Relaxed structures from a DFT study of AlMe3 adsorbed on Si0.5Ge0.5(100), with OH on each dimer's Si and H on its Ge, on alternate sides of the row

They can include metastable forms and reference structures, such as a clean host or a free molecule. Learned potentials proposed many of the starting structures, and made any amorphous part.

A slab (AlC3Ge28H33O4Si28), relaxed in r2SCAN+rVV10 with the first 32 atoms held:
97
Lattice="11.0667 0 0 0 11.0667 0 0 0 32" pbc="T T F"
H 3.598 0.842 5.015
H 9.121 0.841 5.006
H 4.704 1.916 5.021
H 10.257 1.954 5.036
H 0.807 3.582 5.037
H 6.372 3.599 5.017
H 1.93 4.685 5.029
H 7.483 4.721 5.046
H 9.133 6.326 5.044
H 3.584 6.371 5
H 4.724 7.489 5.036
H 10.237 7.505 5.044
H 0.831 9.102 5.049
H 6.342 9.119 5.042
H 1.928 10.234 5.017
H 7.467 10.225 5.018
Ge 2.767 0 5.959
Ge 8.3 0 5.959
Si 0 2.767 5.959
Ge 5.533 2.767 5.959
Ge 2.767 5.533 5.959
Si 8.3 5.533 5.959
Si 0 8.3 5.959
Si 5.533 8.3 5.959
Si 1.383 1.383 7.343
Ge 6.917 1.383 7.343
Si 4.15 4.15 7.343
Ge 9.683 4.15 7.343
Si 1.383 6.917 7.343
Si 6.917 6.917 7.343
Ge 4.15 9.683 7.343
Ge 9.683 9.683 7.343
Si 2.722 2.809 8.677
Si 0.046 5.515 8.704
Ge 5.537 5.529 8.721
Ge 2.755 8.276 8.739
Si 8.257 8.304 8.69
Si 5.543 11.052 8.715
Ge 0.002 0.043 8.761
Ge 8.337 2.739 8.783
Ge 4.111 1.386 9.993
Ge 9.662 6.899 9.993
Si 1.362 4.131 10.137
Si 6.94 4.157 10.06
Si 1.401 9.697 10.057
Si 9.724 1.405 10.223
Ge 4.156 6.91 10.214
Ge 6.901 9.671 10.162
Ge 5.539 2.776 11.367
Si 8.28 5.538 11.369
Ge 11.059 8.32 11.368
Si 2.762 11.055 11.369
Ge 8.343 0.005 11.613
Si 0.043 2.766 11.589
Ge 2.728 5.484 11.618
Si 5.526 8.302 11.62
Si 1.454 1.289 12.843
Si 6.954 6.834 12.829
Si 4.079 9.754 12.831
Ge 6.841 1.433 12.926
Ge 9.632 4.222 12.88
Ge 1.312 6.994 12.949
Si 9.784 9.638 12.887
Ge 4.224 4.074 12.951
Si 5.023 0.415 14.1
Ge 3.296 2.149 14.13
Si 6.038 5.093 14.148
Si 10.471 6.12 14.077
Ge 8.746 7.837 14.06
Ge 2.259 8.9 14.144
Si 0.483 10.606 14.113
Ge 7.752 3.332 14.168
H 0.323 2.77 15.404
H 2.769 5.209 15.35
H 8.4 8.133 15.532
H 2.923 2.467 15.582
H 8.148 2.979 15.612
H 2.667 8.552 15.581
O 5.388 10.909 15.61
O 5.712 5.55 15.694
O 0.038 10.97 15.653
O 10.708 5.845 15.772
H 0.102 0.826 15.946
H 4.782 5.556 15.972
H 5.847 0.433 16.213
H 10.12 6.381 16.32
C 2.616 5.298 16.433
C 0.256 2.929 16.488
H 2.85 6.325 16.734
H 10.302 2.699 16.809
H 3.32 4.619 16.93
H 0.942 2.231 16.981
Al 0.774 4.784 16.96
C 0.096 5.499 18.662
H 10.087 5.336 18.796
H 0.278 6.573 18.777
H 0.579 5.019 19.519

A slab (AlC3Ge28H33O4Si28), relaxed in r2SCAN+rVV10 with the first 32 atoms held:
97
Lattice="11.0667 0 0 0 11.0667 0 0 0 32" pbc="T T F"
H 3.598 0.842 5.015
H 9.121 0.841 5.006
H 4.704 1.916 5.021
H 10.257 1.954 5.036
H 0.807 3.582 5.037
H 6.372 3.599 5.017
H 1.93 4.685 5.029
H 7.483 4.721 5.046
H 9.133 6.326 5.044
H 3.584 6.371 5
H 4.724 7.489 5.036
H 10.237 7.505 5.044
H 0.831 9.102 5.049
H 6.342 9.119 5.042
H 1.928 10.234 5.017
H 7.467 10.225 5.018
Ge 2.767 0 5.959
Ge 8.3 0 5.959
Si 0 2.767 5.959
Ge 5.533 2.767 5.959
Ge 2.767 5.533 5.959
Si 8.3 5.533 5.959
Si 0 8.3 5.959
Si 5.533 8.3 5.959
Si 1.383 1.383 7.343
Ge 6.917 1.383 7.343
Si 4.15 4.15 7.343
Ge 9.683 4.15 7.343
Si 1.383 6.917 7.343
Si 6.917 6.917 7.343
Ge 4.15 9.683 7.343
Ge 9.683 9.683 7.343
Si 2.721 2.812 8.673
Si 0.047 5.519 8.703
Ge 5.537 5.529 8.722
Ge 2.755 8.276 8.743
Si 8.26 8.304 8.689
Si 5.548 11.047 8.712
Ge 0.001 0.039 8.762
Ge 8.333 2.738 8.787
Ge 4.115 1.387 9.976
Ge 9.666 6.905 9.994
Si 1.364 4.137 10.132
Si 6.937 4.159 10.065
Si 1.395 9.692 10.064
Si 9.717 1.395 10.225
Ge 4.165 6.915 10.218
Ge 6.906 9.668 10.166
Si 2.768 11.06 11.349
Ge 5.529 2.77 11.365
Si 8.282 5.544 11.363
Ge 11.055 8.319 11.389
Si 0.029 2.774 11.567
Ge 2.726 5.5 11.617
Si 5.544 8.298 11.633
Ge 8.341 11.058 11.632
Si 1.451 1.303 12.8
Si 6.993 6.84 12.849
Si 4.091 9.772 12.816
Ge 6.83 1.431 12.931
Ge 4.224 4.084 12.94
Ge 9.643 4.246 12.854
Si 9.758 9.603 12.926
Ge 1.285 6.97 12.961
Si 5.003 0.432 14.111
Ge 3.264 2.171 14.125
Ge 7.776 3.327 14.147
Si 6.061 5.077 14.116
Ge 8.804 7.765 14.141
Ge 2.249 8.92 14.084
Si 0.473 10.63 14.066
Si 10.538 6.015 14.2
O 0.015 0.007 15.597
H 2.821 2.5 15.566
H 8.164 2.985 15.599
H 8.357 8.152 15.561
H 2.678 8.665 15.553
O 5.36 10.927 15.628
O 10.864 5.512 15.717
H 4.855 6.421 15.786
C 5.572 5.599 15.873
H 0.582 0.639 16.048
H 0.697 5.688 16.087
H 5.975 0.378 16.155
H 2.236 7.066 16.21
H 5.117 4.736 16.375
H 6.428 5.941 16.456
O 2.225 6.183 16.598
H 3.155 3.333 17.763
Al 3.407 5.883 17.829
H 4.464 8.223 17.859
C 3.418 4.07 18.525
C 4.327 7.418 18.587
H 4.388 3.791 18.942
H 5.315 7.155 18.975
H 2.687 3.962 19.333
H 3.763 7.84 19.424

A slab (AlC3Ge28H33O4Si28), relaxed in r2SCAN+rVV10 with the first 32 atoms held:
97
Lattice="11.0667 0 0 0 11.0667 0 0 0 32" pbc="T T F"
H 3.598 0.842 5.015
H 9.121 0.841 5.006
H 4.704 1.916 5.021
H 10.257 1.954 5.036
H 0.807 3.582 5.037
H 6.372 3.599 5.017
H 1.93 4.685 5.029
H 7.483 4.721 5.046
H 9.133 6.326 5.044
H 3.584 6.371 5
H 4.724 7.489 5.036
H 10.237 7.505 5.044
H 0.831 9.102 5.049
H 6.342 9.119 5.042
H 1.928 10.234 5.017
H 7.467 10.225 5.018
Ge 2.767 0 5.959
Ge 8.3 0 5.959
Si 0 2.767 5.959
Ge 5.533 2.767 5.959
Ge 2.767 5.533 5.959
Si 8.3 5.533 5.959
Si 0 8.3 5.959
Si 5.533 8.3 5.959
Si 1.383 1.383 7.343
Ge 6.917 1.383 7.343
Si 4.15 4.15 7.343
Ge 9.683 4.15 7.343
Si 1.383 6.917 7.343
Si 6.917 6.917 7.343
Ge 4.15 9.683 7.343
Ge 9.683 9.683 7.343
Si 2.724 2.806 8.673
Si 0.05 5.517 8.702
Ge 5.534 5.535 8.721
Ge 2.754 8.275 8.743
Si 8.257 8.303 8.686
Si 5.545 11.05 8.716
Ge 0.002 0.041 8.763
Ge 8.331 2.741 8.786
Ge 4.119 1.392 9.993
Ge 9.661 6.901 9.988
Si 1.372 4.133 10.126
Si 6.935 4.168 10.059
Si 1.402 9.697 10.065
Si 9.717 1.397 10.222
Ge 4.16 6.917 10.225
Ge 6.898 9.66 10.16
Ge 5.529 2.797 11.371
Si 8.281 5.543 11.363
Ge 11.047 8.325 11.374
Si 2.78 11.049 11.37
Si 0.04 2.775 11.559
Ge 2.74 5.477 11.621
Si 5.541 8.296 11.643
Ge 8.328 11.057 11.611
Si 1.455 1.304 12.803
Ge 9.647 4.233 12.846
Ge 6.826 1.433 12.901
Si 6.976 6.825 12.851
Ge 1.27 6.947 12.933
Si 9.744 9.611 12.907
Si 4.12 9.781 12.861
Ge 4.245 4.099 12.991
Ge 2.21 8.916 14.023
Si 5.025 0.469 14.14
Ge 3.265 2.17 14.135
Ge 7.806 3.283 14.136
Ge 8.77 7.787 14.12
Si 0.448 10.641 14.053
Si 6.122 5.052 14.179
Si 10.491 6.053 14.167
H 2.82 2.484 15.581
H 8.222 2.922 15.571
H 8.352 8.162 15.551
H 2.494 8.658 15.565
O 0.005 11.046 15.597
H 2.568 5.627 15.745
O 10.765 5.673 15.746
O 5.908 5.41 15.753
C 5.572 0.058 15.898
H 6.442 10.463 15.872
H 0.593 5.42 16.001
H 5.645 6.343 15.975
H 0.573 0.599 16.065
O 5.042 7.809 16.294
H 5.87 0.973 16.415
H 5.644 8.539 16.437
H 4.771 10.654 16.469
C 2.752 5.908 16.789
Al 3.426 7.737 16.941
H 3.498 5.198 17.157
H 1.843 5.765 17.381
H 3.252 10.022 18.159
C 2.874 9.009 18.314
H 1.784 9.074 18.369
H 3.223 8.687 19.3

A slab (Ge28H24O4Si28), relaxed in r2SCAN+rVV10 with the first 32 atoms held:
84
Lattice="11.0667 0 0 0 11.0667 0 0 0 28" pbc="T T F"
H 3.598 0.842 5.015
H 9.121 0.841 5.006
H 4.704 1.916 5.021
H 10.257 1.954 5.036
H 0.807 3.582 5.037
H 6.372 3.599 5.017
H 1.93 4.685 5.029
H 7.483 4.721 5.046
H 9.133 6.326 5.044
H 3.584 6.371 5
H 4.724 7.489 5.036
H 10.237 7.505 5.044
H 0.831 9.102 5.049
H 6.342 9.119 5.042
H 1.928 10.234 5.017
H 7.467 10.225 5.018
Ge 2.767 0 5.959
Ge 8.3 0 5.959
Si 0 2.767 5.959
Ge 5.533 2.767 5.959
Ge 2.767 5.533 5.959
Si 8.3 5.533 5.959
Si 0 8.3 5.959
Si 5.533 8.3 5.959
Si 1.383 1.383 7.343
Ge 6.917 1.383 7.343
Si 4.15 4.15 7.343
Ge 9.683 4.15 7.343
Si 1.383 6.917 7.343
Si 6.917 6.917 7.343
Ge 4.15 9.683 7.343
Ge 9.683 9.683 7.343
Si 2.723 2.809 8.674
Si 0.047 5.517 8.703
Ge 5.537 5.53 8.721
Ge 2.755 8.275 8.742
Si 8.257 8.305 8.688
Si 5.546 11.051 8.714
Ge 0.001 0.041 8.761
Ge 8.334 2.738 8.787
Ge 4.115 1.388 9.988
Ge 9.662 6.904 9.99
Si 1.364 4.131 10.13
Si 6.937 4.159 10.064
Si 1.398 9.696 10.06
Si 9.718 1.395 10.225
Ge 4.165 6.915 10.217
Ge 6.905 9.671 10.164
Ge 5.532 2.778 11.374
Si 8.286 5.537 11.363
Ge 11.052 8.324 11.375
Si 2.771 11.053 11.361
Si 0.035 2.766 11.571
Ge 2.725 5.494 11.609
Si 5.539 8.306 11.63
Ge 8.339 11.062 11.631
Si 1.448 1.287 12.813
Si 6.984 6.841 12.834
Si 4.083 9.76 12.837
Ge 6.834 1.435 12.935
Ge 9.646 4.234 12.86
Ge 1.292 6.981 12.937
Si 9.766 9.612 12.919
Ge 4.213 4.084 12.953
Si 5.008 0.43 14.114
Ge 3.262 2.164 14.13
Si 6.043 5.091 14.12
Ge 8.787 7.782 14.12
Ge 2.261 8.882 14.124
Si 0.491 10.598 14.081
Ge 7.771 3.335 14.152
Si 10.52 6.059 14.154
H 2.827 2.497 15.575
H 8.168 2.988 15.601
O 5.563 5.534 15.644
H 8.359 8.14 15.554
H 2.66 8.541 15.569
O 5.374 10.943 15.634
O 0.003 11.038 15.606
O 10.807 5.708 15.748
H 0.492 5.143 15.944
H 6.128 6.156 16.112
H 0.661 0.399 16.161
H 5.93 0.442 16.177

The free adsorbate (AlC3H9), relaxed in r2SCAN+rVV10:
13
AlC3H9
Al 0.006 0.017 -0.01
C 0.793 -1.742 -0.326
H 1.458 -2.066 0.478
H 1.403 -1.722 -1.238
H 0.044 -2.523 -0.48
C -1.724 0.452 -0.805
H -2.533 0.026 -0.2
H -1.842 0.025 -1.805
H -1.917 1.525 -0.873
C 0.937 1.308 1.122
H 0.666 1.148 2.172
H 2.024 1.207 1.072
H 0.684 2.346 0.894
